Relaxed structures from a DFT study of the coincidence interface of Ru(0001) with O-terminated α-quartz SiO2(0001)

They can include metastable forms and reference structures, such as a clean host or a free molecule. Learned potentials proposed many of the starting structures, and made any amorphous part.

A slab (O48Ru48Si20), relaxed in r2SCAN with the first 12 atoms held:
116
Lattice="9.4652 2.342 0 -6.7608 7.0261 0 0 0 30.3559" pbc="T T F"
Si 2.101 1.39 23.189
Si 6.833 2.561 23.189
Si -1.28 4.903 23.189
Si 3.453 6.074 23.189
O -1.455 3.447 23.828
O 3.278 4.618 23.828
O -4.835 6.96 23.828
O -0.102 8.131 23.828
O 1.898 2.479 24.356
O 6.63 3.65 24.356
O -1.483 5.992 24.356
O 3.25 7.163 24.356
Ru -1.29 1.58 7.276
Ru 1.41 1.562 7.268
Ru 4.124 1.563 7.291
Ru -2.661 3.913 7.264
Ru 0.061 3.914 7.294
Ru 2.772 3.898 7.272
Ru 5.486 3.903 7.269
Ru 1.412 6.231 7.294
Ru 4.124 6.236 7.269
Ru -4.007 6.251 7.261
Ru -1.296 6.256 7.289
Ru 0.083 8.595 7.294
Ru 2.764 8.603 7.276
Ru 0.068 0.804 9.333
Ru 2.761 0.782 9.331
Ru -1.287 3.13 9.336
Ru 1.421 3.123 9.343
Ru 4.112 3.115 9.331
Ru 6.846 3.127 9.316
Ru -2.663 5.475 9.321
Ru 0.052 5.459 9.338
Ru 2.762 5.455 9.313
Ru 5.476 5.464 9.29
Ru -1.287 7.813 9.342
Ru 1.431 7.82 9.345
Ru 4.117 7.824 9.306
Ru 1.424 1.568 11.411
Ru 5.475 3.891 11.436
Ru -2.671 3.959 11.439
Ru -4.032 6.212 11.433
Ru -1.364 6.235 11.431
Ru 4.109 6.259 11.42
Ru 4.105 1.527 11.466
Ru -1.251 1.55 11.49
Ru 0.083 3.863 11.491
Ru 2.757 3.875 11.469
Ru 1.427 6.239 11.453
Ru 0.086 8.591 11.475
Ru 2.771 8.641 11.471
Ru 5.437 5.484 13.438
Ru 6.823 3.106 13.54
Ru 4.156 3.249 13.509
Ru -1.359 3.256 13.502
Ru 0.009 5.479 13.466
Ru 2.786 5.454 13.496
Ru -1.159 7.677 13.497
Ru 1.395 7.854 13.546
Ru 4.029 7.701 13.616
O 4.254 1.536 14.637
O -1.207 1.594 14.739
O 1.38 4.682 14.841
O 2.728 8.759 14.805
O -2.875 3.631 14.992
O -4.233 5.863 15.036
O 0.175 6.899 15.166
O 3.868 3.818 15.419
Si -0.269 0.697 15.768
Si -3.527 4.767 15.993
Si 1.036 5.773 16.045
Si 4.365 2.424 16.071
O 1.022 1.49 16.321
O 5.899 2.566 16.499
O 2.392 6.417 16.581
O -2.316 5.465 16.77
O 4.947 6.338 17.008
O 8.373 2.565 17.061
O 3.5 1.669 17.16
O 0.2 5.061 17.193
Si 1.975 1.456 17.673
Si 3.515 6.131 17.736
Si 6.922 2.455 17.767
Si -1.259 4.968 17.898
O -1.522 3.443 18.307
O 3.311 4.64 18.307
O -4.892 7.033 18.342
O -0.026 8.034 18.425
O 1.689 2.637 18.727
O 6.65 3.623 18.829
O 3.29 7.193 18.907
O -1.4 5.945 19.145
Si -2.234 2.629 19.535
Si 2.457 3.871 19.485
Si -5.577 6.198 19.57
Si -0.816 7.351 19.685
O 4.729 1.251 20.146
O 1.317 4.823 20.099
O 6.036 5.857 20.139
O 9.436 2.371 20.165
O 3.49 3.43 20.629
O -1.152 2.299 20.666
O -4.477 5.84 20.674
O 0.224 7.083 20.863
Si -0.318 1.096 21.368
Si 4.394 2.292 21.36
Si -3.687 4.591 21.354
Si 1.044 5.79 21.396
O 1.071 1.661 21.928
O 5.777 2.866 21.943
O -2.296 5.145 21.921
O 2.449 6.33 21.928
O 3.569 1.547 22.507
O 8.298 2.716 22.509
O 0.203 5.016 22.511
O 4.926 6.229 22.507

A slab (O48Ru49Si20), relaxed in r2SCAN with the first 12 atoms held:
117
Lattice="9.4652 2.342 0 -6.7608 7.0261 0 0 0 30.3559" pbc="T T F"
Si 2.101 1.39 23.189
Si 6.833 2.561 23.189
Si -1.28 4.903 23.189
Si 3.453 6.074 23.189
O -1.455 3.447 23.828
O 3.278 4.618 23.828
O -4.835 6.96 23.828
O -0.102 8.131 23.828
O 1.898 2.479 24.356
O 6.63 3.65 24.356
O -1.483 5.992 24.356
O 3.25 7.163 24.356
Ru 0.488 0.304 7.2
Ru -0.846 2.649 7.199
Ru 1.834 2.644 7.189
Ru 4.538 2.643 7.195
Ru 7.249 2.673 7.205
Ru -2.216 5.006 7.187
Ru 0.502 4.986 7.193
Ru 3.204 4.986 7.174
Ru 5.904 5.01 7.197
Ru -3.567 7.334 7.193
Ru 1.85 7.328 7.187
Ru 4.555 7.329 7.179
Ru -0.877 7.356 7.184
Ru 3.185 1.872 9.247
Ru 5.913 1.88 9.233
Ru -3.566 4.227 9.237
Ru -0.85 4.204 9.235
Ru 1.854 4.21 9.235
Ru -2.215 6.548 9.222
Ru 0.507 6.542 9.241
Ru 3.191 6.547 9.215
Ru -4.937 6.558 9.245
Ru 1.849 8.892 9.241
Ru 0.481 1.869 9.274
Ru 4.549 4.23 9.252
Ru 7.26 4.222 9.254
Ru 4.567 2.684 11.333
Ru 0.508 4.944 11.34
Ru -3.587 7.299 11.347
Ru -0.866 7.34 11.308
Ru 0.483 0.329 11.42
Ru -0.829 2.648 11.418
Ru 1.814 2.664 11.369
Ru 7.274 2.689 11.4
Ru -2.179 4.993 11.398
Ru 3.216 4.987 11.357
Ru 5.904 5.009 11.384
Ru 1.874 7.301 11.365
Ru 4.521 7.323 11.36
Ru 5.881 1.813 13.346
Ru 3.192 1.927 13.303
Ru -3.584 4.351 13.408
Ru -2.201 6.635 13.38
Ru 0.524 6.609 13.353
Ru 4.601 4.101 13.534
Ru -0.82 4.199 13.535
Ru 7.187 4.194 13.504
Ru -4.876 6.577 13.488
Ru 1.745 8.807 13.462
O 0.869 4.975 14.522
O 0.388 0.244 14.705
O -0.858 2.515 14.825
O 3.497 3.111 15.016
O 5.924 5.315 14.953
O -4.426 5.276 15.074
O -1.789 7.958 15.056
O 0.932 7.354 15.186
Si -0.209 1.345 15.783
Si 1.187 5.896 15.896
Si 4.37 2.114 16.023
Si -3.641 4.244 16.071
O 2.697 5.907 16.424
O -2.22 4.885 16.455
O 5.587 2.956 16.635
O 0.987 1.929 16.658
O 8.171 2.94 16.703
O 0.245 5.355 17.064
O 3.469 1.457 17.158
O 5.064 6.111 17.374
Si 6.85 2.731 17.639
Si -1.195 5.03 17.732
Si 2.003 1.419 17.835
Si 3.519 5.908 17.836
O -5.067 6.927 18.246
O -0.009 8.291 18.297
O -1.213 3.625 18.494
O 3.328 4.464 18.481
O -1.565 6.241 18.708
O 6.792 3.841 18.774
O 3.12 7.105 18.83
O 1.873 2.408 19.08
Si -5.703 6.104 19.514
Si -0.836 7.486 19.473
Si -2.081 2.764 19.581
Si 2.486 3.776 19.697
O 4.743 1.353 20.091
O -3.33 3.589 20.141
O 1.298 4.747 20.144
O 9.367 2.324 20.158
O -4.564 5.784 20.594
O 0.187 7.014 20.611
O -1.102 2.312 20.752
O 3.508 3.502 20.889
Si -3.699 4.626 21.347
Si 1.016 5.821 21.347
Si -0.306 1.052 21.382
Si 4.419 2.269 21.413
O 1.101 1.607 21.908
O 5.817 2.842 21.937
O -2.332 5.208 21.947
O 2.405 6.366 21.934
O 3.597 1.468 22.524
O 8.318 2.69 22.539
O 0.172 5.088 22.486
O 4.906 6.228 22.471

A slab (O48Ru49Si20), relaxed in r2SCAN with the first 12 atoms held:
117
Lattice="9.4652 2.342 0 -6.7608 7.0261 0 0 0 30.3559" pbc="T T F"
Si 2.101 1.39 23.189
Si 6.833 2.561 23.189
Si -1.28 4.903 23.189
Si 3.453 6.074 23.189
O -1.455 3.447 23.828
O 3.278 4.618 23.828
O -4.835 6.96 23.828
O -0.102 8.131 23.828
O 1.898 2.479 24.356
O 6.63 3.65 24.356
O -1.483 5.992 24.356
O 3.25 7.163 24.356
Ru 1.903 2.431 7.229
Ru 4.602 2.431 7.229
Ru -0.798 2.463 7.196
Ru 7.32 2.458 7.22
Ru -2.14 4.792 7.216
Ru 0.569 4.802 7.245
Ru 3.263 4.777 7.221
Ru 5.957 4.805 7.211
Ru -6.199 7.128 7.221
Ru -3.502 7.149 7.235
Ru -0.821 7.14 7.243
Ru 1.893 7.12 7.215
Ru 4.596 7.113 7.212
Ru -3.505 4.025 9.244
Ru 7.333 4.013 9.229
Ru 0.547 1.662 9.262
Ru 3.247 1.661 9.31
Ru 5.955 1.677 9.286
Ru -0.781 4.012 9.259
Ru 1.918 3.996 9.294
Ru 4.604 4.009 9.275
Ru 0.547 6.33 9.295
Ru -4.865 6.366 9.271
Ru -2.164 6.36 9.29
Ru 3.248 6.351 9.256
Ru 1.92 8.674 9.254
Ru 5.985 4.771 11.323
Ru 1.888 2.389 11.439
Ru -0.785 2.46 11.378
Ru 4.58 2.458 11.444
Ru 7.356 2.481 11.359
Ru -2.094 4.814 11.399
Ru 0.565 4.754 11.449
Ru 3.312 4.853 11.395
Ru -6.223 7.144 11.412
Ru -0.846 7.149 11.392
Ru 1.903 7.093 11.384
Ru 4.548 7.133 11.375
Ru -3.525 7.148 11.472
Ru -3.488 3.974 13.264
Ru 6.013 1.694 13.402
Ru 2.274 3.785 13.414
Ru 7.298 3.939 13.411
Ru 0.522 6.408 13.423
Ru 4.712 4.113 13.541
Ru -4.818 6.25 13.485
Ru 1.769 8.585 13.473
Ru -0.833 4.01 13.594
Ru -2.282 6.304 13.595
O 1.01 4.77 14.694
O -6.333 7.017 14.703
O -0.865 2.286 14.791
O -1.98 8.012 14.807
O 3.539 3.296 15.017
O 5.689 5.617 15.106
O -3.756 5.922 15.211
O 0.754 7.196 15.28
Si -0.153 1.144 15.752
Si 4.354 2.155 15.886
Si 1.274 5.84 16.019
Si -3.49 4.546 16.092
O 2.806 6.049 16.419
O 1.042 1.837 16.547
O 5.683 2.848 16.477
O -1.935 4.736 16.487
O 8.253 2.802 16.74
O 3.526 1.496 17.072
O 0.463 5.234 17.245
O 5.121 6.609 17.414
Si 6.864 2.701 17.596
Si 2.071 1.487 17.775
Si -1.029 4.947 17.831
Si 3.631 6.129 17.839
O -4.985 7.051 18.339
O -0.019 8.304 18.325
O 3.519 4.676 18.496
O -1.101 3.583 18.645
O 6.769 3.889 18.66
O -1.489 6.202 18.71
O 3.079 7.259 18.836
O 1.958 2.617 18.889
Si -0.832 7.479 19.487
Si -2.118 2.739 19.599
Si 2.599 3.914 19.618
Si -5.684 6.206 19.551
O 4.717 1.322 20.082
O -3.365 3.607 20.106
O 1.382 4.831 20.109
O 9.366 2.406 20.175
O -4.576 5.812 20.637
O 0.182 7.041 20.645
O -1.252 2.263 20.846
O 3.556 3.52 20.831
Si -3.709 4.626 21.343
Si 1.025 5.84 21.348
Si -0.334 1.073 21.435
Si 4.421 2.271 21.388
O 1.075 1.65 21.929
O 5.832 2.817 21.918
O -2.339 5.193 21.947
O 2.398 6.393 21.958
O 3.583 1.494 22.503
O 0.165 5.069 22.452
O 4.903 6.21 22.462
O 8.341 2.657 22.591

A slab (O48Ru50Si20), relaxed in r2SCAN with the first 12 atoms held:
118
Lattice="9.4652 2.342 0 -6.7608 7.0261 0 0 0 30.3559" pbc="T T F"
Si 2.101 1.39 23.189
Si 6.833 2.561 23.189
Si -1.28 4.903 23.189
Si 3.453 6.074 23.189
O -1.455 3.447 23.828
O 3.278 4.618 23.828
O -4.835 6.96 23.828
O -0.102 8.131 23.828
O 1.898 2.479 24.356
O 6.63 3.65 24.356
O -1.483 5.992 24.356
O 3.25 7.163 24.356
Ru 0.788 1.646 7.095
Ru 3.503 1.655 7.095
Ru 6.213 1.653 7.108
Ru -3.266 3.983 7.1
Ru -0.566 3.989 7.109
Ru 2.153 3.98 7.104
Ru 4.858 3.995 7.096
Ru 7.55 3.998 7.1
Ru -4.623 6.333 7.103
Ru -1.911 6.334 7.116
Ru 0.788 6.325 7.103
Ru 3.486 6.316 7.092
Ru 2.149 8.684 7.105
Ru 3.494 3.189 9.14
Ru 2.147 5.55 9.141
Ru 3.487 7.904 9.139
Ru -0.561 0.873 9.17
Ru 2.136 0.864 9.154
Ru -1.909 3.206 9.171
Ru 0.78 3.184 9.161
Ru 6.22 3.21 9.158
Ru -0.553 5.543 9.157
Ru -3.275 5.562 9.152
Ru 4.837 5.556 9.151
Ru -1.914 7.902 9.153
Ru 0.809 7.901 9.164
Ru 4.845 3.998 11.244
Ru 0.778 1.633 11.3
Ru 3.461 1.617 11.302
Ru 6.238 1.65 11.291
Ru -3.256 3.975 11.261
Ru -0.578 3.97 11.316
Ru 2.12 3.962 11.253
Ru 7.582 4.005 11.332
Ru -1.919 6.327 11.252
Ru -4.662 6.358 11.291
Ru 0.798 6.353 11.271
Ru 3.482 6.353 11.299
Ru 2.157 8.714 11.314
Ru -3.3 5.574 13.249
Ru 6.097 3.133 13.341
Ru 3.52 3.242 13.271
Ru 2.12 5.429 13.274
Ru 4.868 5.534 13.274
Ru -0.556 5.654 13.309
Ru -1.863 7.91 13.287
Ru 0.723 3.314 13.41
Ru 0.795 7.843 13.426
Ru 3.62 7.914 13.442
Ru -2.012 3.259 13.479
O -0.639 2.186 14.607
O 2.274 8.905 14.598
O 5.484 1.856 14.974
O 1.382 4.558 14.978
O 6.03 5.495 15.041
O -4.375 5.631 15.018
O 0.052 6.709 15.086
O 3.462 3.363 15.2
Si -0.437 0.874 15.606
Si -3.724 4.473 16.002
Si 0.96 5.735 16.035
Si 4.395 2.404 16.092
O 0.947 1.179 16.358
O -2.335 5.052 16.547
O 2.268 6.491 16.582
O 7.853 2.969 16.672
O 3.5 1.269 16.804
O 5.302 3.156 17.168
O 0.169 5.042 17.225
O 4.788 6.359 17.184
Si 2.057 1.218 17.564
Si 6.716 2.697 17.814
Si -1.325 4.904 17.815
Si 3.309 6.182 17.807
O -0.098 8.163 18.246
O 3.118 4.679 18.301
O -1.478 3.443 18.437
O -4.816 6.863 18.365
O 1.879 2.459 18.582
O -1.572 6.068 18.873
O 3.093 7.232 18.992
O 6.866 3.588 19.122
Si 2.447 3.733 19.441
Si -0.805 7.354 19.498
Si -5.635 6.198 19.609
Si -2.178 2.69 19.694
O -0.012 0.177 20.125
O 4.805 1.208 20.162
O 1.262 4.547 20.16
O 6.029 5.897 20.188
O 3.55 3.371 20.548
O 0.309 6.924 20.562
O -4.593 5.823 20.764
O -1.125 2.45 20.872
Si 4.422 2.256 21.343
Si 1.058 5.692 21.315
Si -0.318 1.149 21.403
Si -3.714 4.619 21.401
O 1.085 1.68 21.947
O -2.317 5.186 21.94
O 2.454 6.25 21.888
O 5.776 2.867 21.956
O 3.568 1.54 22.492
O 8.302 2.691 22.498
O 0.183 5.074 22.501
O 4.943 6.223 22.564

A slab (O48Ru50Si20), relaxed in r2SCAN with the first 12 atoms held:
118
Lattice="9.4652 2.342 0 -6.7608 7.0261 0 0 0 30.3559" pbc="T T F"
Si 2.101 1.39 23.189
Si 6.833 2.561 23.189
Si -1.28 4.903 23.189
Si 3.453 6.074 23.189
O -1.455 3.447 23.828
O 3.278 4.618 23.828
O -4.835 6.96 23.828
O -0.102 8.131 23.828
O 1.898 2.479 24.356
O 6.63 3.65 24.356
O -1.483 5.992 24.356
O 3.25 7.163 24.356
Ru -1.358 1.945 7.068
Ru 1.341 1.927 7.076
Ru 4.05 1.938 7.069
Ru 6.764 1.937 7.076
Ru -2.727 4.271 7.068
Ru -0.012 4.276 7.083
Ru 2.699 4.265 7.075
Ru 5.407 4.281 7.06
Ru -4.07 6.625 7.081
Ru -1.364 6.624 7.092
Ru 1.338 6.612 7.078
Ru 4.034 6.611 7.066
Ru 2.699 8.968 7.076
Ru -0.008 1.155 9.145
Ru 2.691 1.152 9.139
Ru -1.363 3.495 9.135
Ru 1.339 3.479 9.13
Ru 4.044 3.487 9.122
Ru 6.77 3.494 9.106
Ru -2.728 5.841 9.133
Ru -0.01 5.824 9.143
Ru 2.696 5.831 9.115
Ru 5.392 5.84 9.111
Ru -5.429 5.852 9.116
Ru -1.359 8.191 9.121
Ru 1.352 8.186 9.137
Ru -2.717 4.257 11.244
Ru 5.416 4.252 11.215
Ru -1.383 6.619 11.222
Ru 1.332 6.626 11.244
Ru -1.331 1.941 11.272
Ru 1.341 1.917 11.272
Ru 4.027 1.927 11.268
Ru 6.787 1.945 11.274
Ru -0.03 4.235 11.278
Ru 2.698 4.254 11.257
Ru -4.112 6.634 11.27
Ru 4.023 6.637 11.255
Ru 2.687 8.986 11.29
Ru 5.363 5.77 13.237
Ru -0.045 5.864 13.24
Ru 4.077 3.537 13.277
Ru 6.827 3.467 13.324
Ru -2.76 5.83 13.26
Ru 2.721 5.828 13.262
Ru -1.355 8.149 13.254
Ru 1.309 3.642 13.354
Ru -5.333 5.784 13.427
Ru 1.235 8.08 13.44
Ru -1.479 3.568 13.469
O -1.087 1.773 14.576
O 2.708 8.847 14.674
O -3.059 3.451 14.989
O -4.014 5.874 15.021
O 0.554 6.652 15.022
O 3.716 3.271 15.117
O -1.851 7.963 15.071
O 1.186 4.099 15.224
Si -0.298 0.799 15.657
Si 4.465 2.164 16.038
Si -3.446 4.682 16.017
Si 1.183 5.513 16.032
O 1.027 1.454 16.295
O 2.653 6.093 16.367
O -2.092 5.257 16.633
O 5.742 2.902 16.657
O 8.266 2.631 16.88
O 5.053 6.43 17.144
O 3.508 1.555 17.154
O 0.373 5.273 17.385
Si 1.981 1.437 17.649
Si 6.893 2.578 17.747
Si 3.574 6.091 17.723
Si -1.13 5 17.917
O -4.946 7.034 18.345
O -1.334 3.492 18.414
O 3.407 4.643 18.393
O -0.076 8.138 18.364
O 1.731 2.65 18.682
O 3.159 7.227 18.779
O 6.809 3.678 18.896
O -1.49 6.045 19.062
Si 2.478 3.86 19.498
Si -5.657 6.177 19.53
Si -2.126 2.69 19.594
Si -0.826 7.41 19.623
O -3.369 3.547 20.137
O 1.32 4.799 20.1
O 4.731 1.285 20.159
O 9.383 2.37 20.159
O -4.569 5.776 20.635
O 3.458 3.423 20.688
O -1.11 2.351 20.779
O 0.241 7.082 20.768
Si -3.702 4.6 21.347
Si -0.312 1.082 21.387
Si 4.393 2.296 21.386
Si 1.04 5.802 21.363
O 1.101 1.619 21.912
O -2.331 5.181 21.946
O 2.436 6.336 21.932
O 5.781 2.879 21.953
O 3.587 1.539 22.542
O 8.31 2.699 22.532
O 0.182 5.047 22.484
O 4.921 6.213 22.497

A slab (O48Ru51Si20), relaxed in r2SCAN with the first 12 atoms held:
119
Lattice="9.4652 2.342 0 -6.7608 7.0261 0 0 0 30.3559" pbc="T T F"
Si 2.101 1.39 23.189
Si 6.833 2.561 23.189
Si -1.28 4.903 23.189
Si 3.453 6.074 23.189
O -1.455 3.447 23.828
O 3.278 4.618 23.828
O -4.835 6.96 23.828
O -0.102 8.131 23.828
O 1.898 2.479 24.356
O 6.63 3.65 24.356
O -1.483 5.992 24.356
O 3.25 7.163 24.356
Ru 1.779 0.687 7.092
Ru -2.287 3.017 7.074
Ru 0.424 3.036 7.075
Ru 3.126 3.029 7.087
Ru 5.824 3.02 7.089
Ru 8.536 3.023 7.078
Ru -3.64 5.36 7.086
Ru -0.945 5.361 7.078
Ru 1.772 5.367 7.085
Ru 4.477 5.364 7.097
Ru -2.282 7.712 7.077
Ru 0.413 7.712 7.091
Ru 3.126 7.708 7.093
Ru -0.932 2.239 9.121
Ru 1.782 2.244 9.128
Ru 7.167 2.243 9.135
Ru -2.287 4.582 9.116
Ru 0.407 4.587 9.129
Ru 5.815 4.563 9.145
Ru -6.33 6.935 9.136
Ru -3.622 6.937 9.144
Ru -0.948 6.937 9.128
Ru 1.765 6.934 9.138
Ru 4.469 2.244 9.171
Ru 3.133 4.581 9.153
Ru 4.484 6.913 9.15
Ru -2.304 2.992 11.243
Ru 0.403 3.027 11.242
Ru 8.536 3.031 11.244
Ru 3.124 7.686 11.235
Ru 1.815 0.676 11.299
Ru 3.156 3.026 11.315
Ru 5.794 2.99 11.336
Ru 4.465 5.327 11.325
Ru -3.629 5.393 11.27
Ru -0.955 5.382 11.285
Ru 1.782 5.365 11.251
Ru -2.294 7.734 11.309
Ru 0.392 7.704 11.287
Ru 0.441 4.566 13.243
Ru -6.389 6.881 13.243
Ru -0.914 2.249 13.278
Ru 1.724 2.236 13.294
Ru 7.304 2.251 13.333
Ru -2.333 4.443 13.271
Ru 1.728 6.889 13.286
Ru 4.484 7.035 13.296
Ru 5.789 4.615 13.422
Ru -0.861 6.914 13.408
Ru 3.053 4.51 13.474
Ru -3.666 6.882 13.465
O -2.188 7.901 14.627
O 4.412 3.534 14.687
O -3.06 3.572 14.977
O 1.613 4.27 15.011
O 0.519 6.667 15.018
O 2.156 9.082 15.009
O -4.466 5.74 15.106
O -0.892 2.273 15.213
Si 4.636 2.194 15.643
Si -0.329 0.991 16.027
Si -3.598 4.7 16.037
Si 1.189 5.54 16.004
O 6.075 2.483 16.318
O 1.202 1.361 16.364
O 2.495 6.242 16.594
O -2.311 5.423 16.661
O 3.609 1.896 16.84
O 0.209 4.997 17.134
O 5.015 6.281 17.145
O 8.396 2.907 17.378
Si 2.231 1.498 17.618
Si 6.866 2.552 17.766
Si -1.258 4.954 17.821
Si 3.554 6.169 17.824
O -1.573 3.46 18.3
O -4.557 7.116 18.403
O -0.036 8.128 18.426
O 3.403 4.746 18.519
O 1.879 2.665 18.665
O 6.406 3.712 18.785
O 3.324 7.397 18.809
O -1.391 5.99 19.025
Si -2.33 2.649 19.505
Si -5.45 6.327 19.538
Si 2.502 3.88 19.555
Si -0.814 7.366 19.641
O 0.094 0.169 20.103
O 4.722 1.239 20.144
O 1.286 4.76 20.131
O 5.987 5.914 20.139
O -1.246 2.274 20.627
O 3.468 3.411 20.737
O -4.477 5.884 20.726
O 0.223 7.053 20.815
Si -0.327 1.138 21.343
Si 4.394 2.253 21.383
Si -3.694 4.622 21.373
Si 1.039 5.777 21.393
O -2.281 5.148 21.915
O 2.452 6.313 21.916
O 1.035 1.722 21.967
O 5.767 2.845 21.957
O 3.573 1.481 22.515
O 8.285 2.703 22.455
O 0.208 5.034 22.537
O 4.933 6.251 22.531

A slab (O48Ru51Si20), relaxed in r2SCAN with the first 12 atoms held:
119
Lattice="9.4652 2.342 0 -6.7608 7.0261 0 0 0 30.3559" pbc="T T F"
Si 2.101 1.39 23.189
Si 6.833 2.561 23.189
Si -1.28 4.903 23.189
Si 3.453 6.074 23.189
O -1.455 3.447 23.828
O 3.278 4.618 23.828
O -4.835 6.96 23.828
O -0.102 8.131 23.828
O 1.898 2.479 24.356
O 6.63 3.65 24.356
O -1.483 5.992 24.356
O 3.25 7.163 24.356
Ru 0.144 0.38 7.044
Ru 1.495 2.718 7.048
Ru 4.198 2.717 7.045
Ru 6.896 2.719 7.037
Ru 0.142 5.062 7.034
Ru 5.554 5.063 7.048
Ru -3.908 7.396 7.05
Ru -1.2 7.401 7.03
Ru 1.501 7.414 7.034
Ru 4.202 7.4 7.049
Ru -1.223 2.722 7.055
Ru -2.57 5.056 7.053
Ru 2.861 5.069 7.053
Ru 0.138 1.942 9.093
Ru 2.844 1.931 9.1
Ru 5.547 1.943 9.084
Ru -3.92 4.275 9.142
Ru -1.218 4.282 9.102
Ru 1.499 4.285 9.09
Ru 4.203 4.297 9.109
Ru 6.887 4.289 9.102
Ru -5.259 6.612 9.106
Ru -2.566 6.608 9.089
Ru 0.148 6.615 9.072
Ru 2.858 6.625 9.102
Ru 1.489 8.961 9.087
Ru 0.153 0.369 11.214
Ru 1.492 2.714 11.209
Ru 4.194 2.739 11.212
Ru 6.9 2.726 11.241
Ru 0.138 5.06 11.218
Ru -3.924 7.366 11.246
Ru -1.203 7.382 11.192
Ru 1.476 7.401 11.226
Ru -1.234 2.714 11.253
Ru -2.584 5.046 11.291
Ru 2.849 5.05 11.26
Ru 5.544 5.073 11.305
Ru 4.23 7.4 11.291
Ru 0.139 1.896 13.235
Ru 2.863 1.949 13.25
Ru 5.49 1.875 13.197
Ru 1.526 8.957 13.235
Ru 1.412 4.249 13.258
Ru -1.248 4.269 13.318
Ru 0.129 6.615 13.256
Ru 2.809 6.596 13.273
Ru -2.572 6.669 13.323
Ru 4.146 4.214 13.356
Ru 6.965 4.242 13.406
Ru -5.351 6.584 13.429
O -2.729 3.599 14.591
O -3.91 5.857 14.694
O 4.321 1.37 14.818
O -0.888 1.75 15.008
O 2.796 8.734 15.004
O 1.088 4.201 15.163
O 0.083 6.647 15.189
O 4.025 3.894 15.276
Si -3.41 4.63 15.686
Si -0.151 0.678 16.002
Si 4.486 2.519 16.014
Si 0.948 5.563 16.049
O 2.386 6.233 16.358
O 1.217 1.357 16.499
O 6.018 2.688 16.458
O -2.258 5.252 16.608
O 4.922 6.298 16.593
O 3.646 1.935 17.233
O 8.443 2.556 17.253
O 0.221 5.15 17.411
Si 3.556 6.171 17.491
Si 2.18 1.56 17.804
Si 6.92 2.451 17.796
Si -1.303 4.942 17.897
O -1.543 3.422 18.344
O 3.418 4.792 18.315
O -0.135 8.022 18.388
O 3.452 7.4 18.514
O -4.569 7.199 18.588
O 1.766 2.783 18.753
O 6.622 3.588 18.885
O -1.607 5.981 19.078
Si 2.55 4.015 19.481
Si -5.488 6.228 19.512
Si -2.229 2.585 19.563
Si -0.925 7.34 19.646
O 1.386 4.927 20.098
O 2.709 9.351 20.12
O 4.672 1.284 20.153
O 6.042 5.795 20.183
O 3.559 3.542 20.638
O -1.124 2.252 20.667
O -4.564 5.704 20.699
O 0.132 7.066 20.818
Si -0.301 1.03 21.343
Si 4.393 2.345 21.358
Si -3.693 4.53 21.378
Si 1.028 5.845 21.396
O 1.077 1.609 21.92
O 5.79 2.877 21.945
O -2.316 5.135 21.933
O 2.42 6.401 21.962
O 3.562 1.61 22.511
O 8.299 2.667 22.487
O 0.195 5.034 22.496
O 4.938 6.169 22.545
